Relaxed structures: amorphous Co78P11Si11

A learned potential made each cell by melting and quenching, and DFT then relaxed it at 0 K.

A cell of the glass, with its volume free (Co77P11Si11), relaxed in r2SCAN:
99
Lattice="10.2662 0 0 0 10.2662 0 0 0 10.2662" pbc="T T T"
Co 8.842 4.42 0.069
P 0.495 3.242 0.177
Co 4.531 9.563 0.299
Co 4.516 3.863 0.417
Co 9.931 6.697 0.42
P 9.076 0.099 0.477
Co 3.296 1.612 0.584
Co 0.467 8.958 0.583
Co 8.308 2.077 0.721
Co 0.715 1.222 0.919
Co 7.657 6.474 1.108
Co 6.791 3.878 1.228
Co 5.473 5.827 1.528
Si 3.868 7.758 1.456
Co 3.079 5.457 1.585
Co 0.692 4.976 1.78
Co 6.098 8.217 1.762
Co 6.635 0.407 1.94
Co 8.682 8.586 1.93
Co 2.452 9.807 1.93
Co 2.286 3.169 1.996
Co 1.62 7.37 1.971
Si 4.409 0.53 2.302
Co 5.119 2.646 2.348
Co 9.927 2.94 2.367
Co 8.537 4.814 2.568
Co 9.043 0.735 2.658
Si 9.778 6.762 2.761
Si 0.509 9.269 2.951
Co 7.535 2.588 3.068
Co 1.191 1.325 3.369
Co 4.101 4.52 3.404
Co 4.69 6.938 3.483
Co 7.343 6.946 3.547
P 7.291 9.183 3.48
Co 6.386 4.635 3.678
Co 2.082 5.85 3.822
Co 2.808 8.402 3.95
Co 5.183 9.324 3.913
Si 3.021 2.71 4.142
Co 0.916 3.838 4.171
Co 3.359 0.56 4.361
Co 7.124 0.82 4.494
Co 9.437 1.976 4.649
Co 9.169 9.615 4.605
Co 9.452 5.615 4.679
Co 5.336 2.567 4.766
Co 0.646 7.612 4.791
P 8.101 3.85 4.958
Co 1.25 9.897 5.108
Si 5.046 5.587 5.32
P 8.524 7.66 5.423
Co 3.256 6.876 5.714
Co 1.503 2.118 5.811
Co 3.212 4.248 5.818
Co 7.29 5.861 5.787
Co 5.69 7.9 5.788
Si 5.366 0.375 5.868
Co 1.214 5.62 6.04
Co 3.619 9.281 6.153
Co 9.964 3.758 6.401
Co 6.053 3.929 6.507
Co 3.695 1.855 6.641
Co 7.653 10.121 6.59
Co 7.906 2.307 6.685
Co 9.875 1.057 6.791
Co 9.721 8.939 6.931
Co 9.522 6.401 6.988
Co 1.696 8.072 7.061
Si 1.843 0.167 7.154
P 1.755 3.78 7.437
Co 7.498 7.83 7.421
Co 5.568 6.248 7.549
Co 5.82 1.778 7.716
Co 8.095 4.538 7.738
Co 2.63 5.964 7.946
Co 5.806 9.447 7.928
Si 4.034 7.941 7.992
Co 4.353 4.233 8.064
Co 3.672 0.163 8.521
Co 1.73 1.876 8.645
Co 0.256 5.057 8.643
Co 9.552 2.542 8.675
Co 7.875 0.689 8.804
Si 0.289 7.717 8.764
Co 0.107 10.235 8.832
P 4.036 2.315 8.966
P 7.327 2.908 9.093
Si 8.266 6.353 9.073
Co 6.344 4.979 9.469
Co 6.142 7.485 9.611
Co 8.52 8.574 9.629
Co 2.38 4.053 9.689
Co 4.176 6.07 9.725
Co 2.543 8.078 9.659
P 2.119 10.189 10.043
P 6.606 9.646 10.109
P 1.743 6.13 10.152
Co 5.815 1.649 10.256

A cell of the glass, with its volume free (Co79P11Si11), relaxed in r2SCAN:
101
Lattice="10.3511 0 0 0 10.3511 0 0 0 10.3511" pbc="T T T"
Co 6.562 7.081 0.032
Co 8.224 2.464 0.071
P 6.206 9.278 0.11
Si 9.441 0.519 0.388
Co 1.469 0.367 0.498
Si 0.209 8.56 0.594
Co 6.09 1.458 0.681
Co 4.015 9.629 0.724
Si 2.286 2.704 1.036
Co 4.647 3.294 0.994
Co 1.326 6.611 1.016
Co 8.242 8.822 0.999
Co 4.007 7.302 1.105
Co 3.168 5.106 1.398
Co 0.721 4.315 1.606
P 9.019 3.776 1.744
Si 5.644 5.526 1.663
Co 7.953 5.845 1.698
Co 0.081 1.962 1.823
Co 6.895 3.525 2.019
Co 5.993 10.083 2.198
Co 3.902 1.233 2.293
P 2.323 9.897 2.301
Co 8.171 1.365 2.394
Co 6.197 7.764 2.424
Co 10.308 9.895 2.454
Co 10.315 7.471 2.904
Co 2.383 7.242 3.041
Co 2.587 3.405 3.134
Co 4.076 8.941 3.189
Co 5.972 1.871 3.311
Co 4.793 4 3.363
Co 7.964 9.581 3.381
Si 1.271 5.322 3.471
Co 4.452 6.381 3.51
Si 8.1 7.285 3.451
Co 9.293 5.073 3.596
Co 1.74 1.195 3.68
Co 0.209 3.068 3.849
Co 6.844 5.302 4.002
Si 8.005 3.17 4.131
Si 9.772 0.869 4.235
Co 1.554 9.177 4.249
Co 4.023 2.046 4.618
P 5.573 7.913 4.646
Co 5.574 10.216 4.625
Co 9.719 8.9 4.879
Co 7.593 1.081 5.015
Co 2.923 5.312 5.099
Co 1.03 6.992 5.177
Si 3.3 10.326 5.191
Co 2.021 3.025 5.389
Co 6.075 3.132 5.434
Co 8.887 6.59 5.39
Co 3.301 7.879 5.385
P 5.124 5.073 5.479
Co 7.425 8.774 5.533
Co 0.361 4.671 5.617
Co 9.665 2.519 6.042
Co 1.095 0.705 6.074
Co 8.153 4.473 6.092
Co 6.601 6.624 6.221
Co 5.033 1.227 6.593
Co 9.183 0.106 6.655
Co 5.176 8.767 6.742
Co 3.94 3.569 6.83
Co 1.006 8.776 6.902
P 10.287 6.301 7.053
Si 6.868 10.348 7.052
Co 7.39 2.197 7.188
Co 4.244 6.145 7.221
Co 9.056 8.136 7.228
Co 1.979 5.213 7.413
Co 3.186 9.88 7.429
Co 1.453 2.81 7.588
Co 6.193 4.456 7.588
P 2.803 7.669 7.624
Co 10.043 4.252 7.898
P 3.492 1.73 8.016
Co 9.557 1.707 8.308
Co 8.18 6.063 8.32
P 6.026 6.529 8.358
Co 7.076 8.484 8.365
Co 1.453 0.662 8.534
P 8.09 3.7 8.558
Co 5.227 0.068 8.826
Co 5.596 2.564 8.944
Co 9.975 9.569 8.91
Co 0.204 6.937 9.1
Co 4.528 8.069 9.102
Co 7.66 0.369 9.238
Co 3.089 3.663 9.288
Co 2.77 6.379 9.451
Co 2.071 8.761 9.499
Si 1.187 4.82 9.729
Co 4.737 5.278 9.722
Co 0.525 2.645 9.929
Co 3.674 1.38 10.139
Co 6.826 4.522 10.177
Co 9.333 4.793 10.197
P 8.749 6.916 10.315

A cell of the glass, with its volume free (Co77P11Si11), relaxed in r2SCAN:
99
Lattice="10.2557 0 0 0 10.2557 0 0 0 10.2557" pbc="T T T"
Co 1.03 9.179 0.003
Co 2.134 1.219 0.089
Co 9.092 3.274 0.236
Co 9.812 0.909 0.438
Si 4.905 4.73 0.438
Co 3.531 8.659 0.423
P 9.117 8.943 0.431
Co 7.568 7.373 0.457
P 9.011 5.352 0.938
Co 10.246 7.061 1.042
P 3.959 1.617 1.205
Si 7.742 1.743 1.228
Co 1.684 5.258 1.323
Co 5.699 0.433 1.397
Co 5.811 2.966 1.455
Co 3.677 6.425 1.537
Co 0.799 2.757 1.764
Co 5.338 8.129 1.917
Co 3.442 3.707 2.037
Co 6.196 5.784 2.023
Si 1.217 0.483 2.079
Si 1.915 8.026 2.067
Co 7.537 9.343 2.079
Co 10.026 9.084 2.431
Co 3.391 9.993 2.371
Co 8.01 3.89 2.544
Co 10.134 5.185 2.849
Co 8.281 6.909 2.797
Co 9.262 1.172 2.893
Co 6.939 1.547 3.316
Co 4.409 1.746 3.38
P 1.594 3.942 3.361
Co 5.632 3.63 3.643
Co 2.202 6.307 3.586
Co 5.655 9.893 3.638
Si 4.579 5.756 3.65
Co 6.403 7.694 3.886
Co 1.972 1.628 3.971
Co 10.127 7.28 4.143
Co 4.014 7.972 4.062
Co 1.696 9.066 4.121
Co 8.327 9.222 4.178
Co 9.963 2.932 4.256
Co 6.824 5.484 4.335
Co 3.335 3.903 4.557
Si 0.146 0.428 4.729
Si 9.02 5.229 4.801
Si 3.651 10.192 4.76
Co 7.587 3.242 4.875
Co 8.167 0.953 5.314
Co 1.049 5.005 5.308
Co 5.908 1.536 5.441
Co 8.024 7.281 5.576
Co 3.489 5.955 5.683
Si 1.523 7.389 5.68
Co 3.654 2.038 5.758
Co 6.207 9.185 5.787
Co 5.353 4.117 5.946
Co 5.667 6.792 6.135
Co 9.879 8.912 6.12
Co 1.404 2.602 6.178
Co 1.892 0.1 6.324
Co 9.465 3.602 6.467
Co 3.518 8.331 6.456
Co 7.444 5.066 6.602
Co 9.812 1.18 6.89
Co 9.831 6.263 6.911
Co 4.514 0.184 6.966
Co 7.346 2.732 7.149
Co 3.284 3.99 7.256
P 7.897 8.637 7.289
P 0.995 4.404 7.464
Co 6.975 0.423 7.595
Co 2.059 6.266 7.599
Si 5.083 2.42 7.699
Co 1.114 8.386 7.849
P 4.271 6.532 7.883
Co 2.863 1.661 7.995
Co 5.399 8.509 8.048
Co 7.294 6.699 8.218
Co 5.605 4.712 8.279
P 1.072 0.408 8.475
Co 8.618 4.521 8.525
Co 3.035 9.486 8.567
Co 9.335 9.733 8.555
Co 0.462 2.64 8.682
P 8.632 1.741 8.762
Co 9.477 7.313 9.005
Co 5.001 0.576 9.258
Co 6.678 2.53 9.504
Co 0.479 5.19 9.466
Co 3.151 5.274 9.451
Co 3.988 2.93 9.745
Co 5.336 6.787 9.9
Si 1.896 7.11 9.873
Co 7.473 0.076 9.982
P 1.853 3.467 10.19
Co 7.127 4.914 10.225
P 5.809 8.926 10.176

A cell of the glass, with its volume free (Co79P11Si11), relaxed in r2SCAN:
101
Lattice="10.3279 0 0 0 10.3279 0 0 0 10.3279" pbc="T T T"
Co 9.204 0.79 0.283
Co 3.071 1.312 0.28
Co 4.606 3.188 0.298
P 7.141 0.191 0.52
Co 2.191 5.627 0.618
Co 8.534 3.69 0.828
Co 4.855 7.113 0.803
Si 1.834 7.999 0.928
Co 3.545 9.354 0.959
Co 5.157 0.792 1.266
Co 10.043 8.853 1.314
Si 1.239 0.351 1.398
Co 9.116 5.873 1.426
P 6.379 3.77 1.596
Co 2.647 3.19 1.685
Co 0.435 4.138 1.793
Co 6.232 8.889 1.799
Co 6.828 5.957 1.91
Co 7.428 1.879 1.989
Co 4.345 5.021 2.055
Si 9.785 2.05 2.171
Si 8.191 7.781 2.222
Co 0.729 6.675 2.298
Co 3.355 7.173 2.627
Co 8.57 10.159 2.651
Co 2.966 1.061 2.841
Co 5.007 2.5 2.796
Co 2.163 5.062 3.117
Co 1.898 8.965 3.083
Co 8.479 3.967 3.217
Co 4.378 9.422 3.154
Co 6.375 0.42 3.442
Co 0.512 0.424 3.539
Co 5.559 7.104 3.513
Co 6.056 4.565 3.704
Co 1.025 2.824 3.77
Co 9.861 7.98 3.824
Si 3.352 3.396 4.02
Co 10.151 5.3 3.983
Co 7.386 8.676 4.119
Co 7.915 6.26 4.23
Co 8.758 1.771 4.277
Si 1.753 6.953 4.462
Si 6.541 2.356 4.56
Co 3.888 5.798 4.778
P 2.394 0.209 4.88
Co 4.471 1.088 5.039
P 5.535 9.451 5.045
Co 9.253 9.932 4.964
Co 3.574 8.419 5.224
Si 10.036 3.289 5.492
Co 1.009 8.892 5.547
Co 1.544 4.733 5.59
P 6.168 5.524 5.583
Co 4.864 3.638 5.715
Co 7.708 3.923 5.681
Co 2.463 2.434 5.91
Co 0.586 1.039 6.009
Co 10.301 6.631 5.96
Co 6.163 7.616 5.988
P 8.436 7.937 5.953
Co 7.345 0.029 6.107
Co 2.502 6.853 6.703
Co 8.811 1.836 6.837
Co 6.379 2.025 6.933
P 4.196 2.053 7.148
Co 4.678 5.863 7.111
Co 9.446 4.763 7.151
Co 5.287 10.126 7.227
Co 3.008 4.343 7.31
Co 2.47 9.509 7.258
Co 9.518 9.573 7.291
Co 7.081 5.695 7.615
Co 0.86 3.155 7.677
Si 0.825 7.993 7.844
Co 4.451 8.066 7.764
P 7.455 3.617 7.988
Co 9.063 7.132 7.98
Co 7.176 8.528 7.961
Co 2.372 1.384 8.292
Co 5.178 3.733 8.345
Co 1.1 5.618 8.267
Si 10.318 1.035 8.41
Co 7.537 0.502 8.583
Co 9.136 2.863 9.046
P 5.908 6.933 9.018
Co 4.978 1.257 9.077
P 3.594 9.804 9.111
Co 2.627 7.604 9.211
Co 8.831 5.321 9.413
Co 4.012 5.629 9.399
Co 2.647 3.654 9.489
Si 9.097 9.046 9.477
Co 1.16 9.753 9.603
Co 5.69 9.218 9.737
Co 6.876 2.419 9.94
P 0.372 4.315 9.938
Co 0.132 7.079 10.017
Co 6.421 4.995 10.054
Co 0.86 2.176 10.323
Co 7.719 7.352 10.29
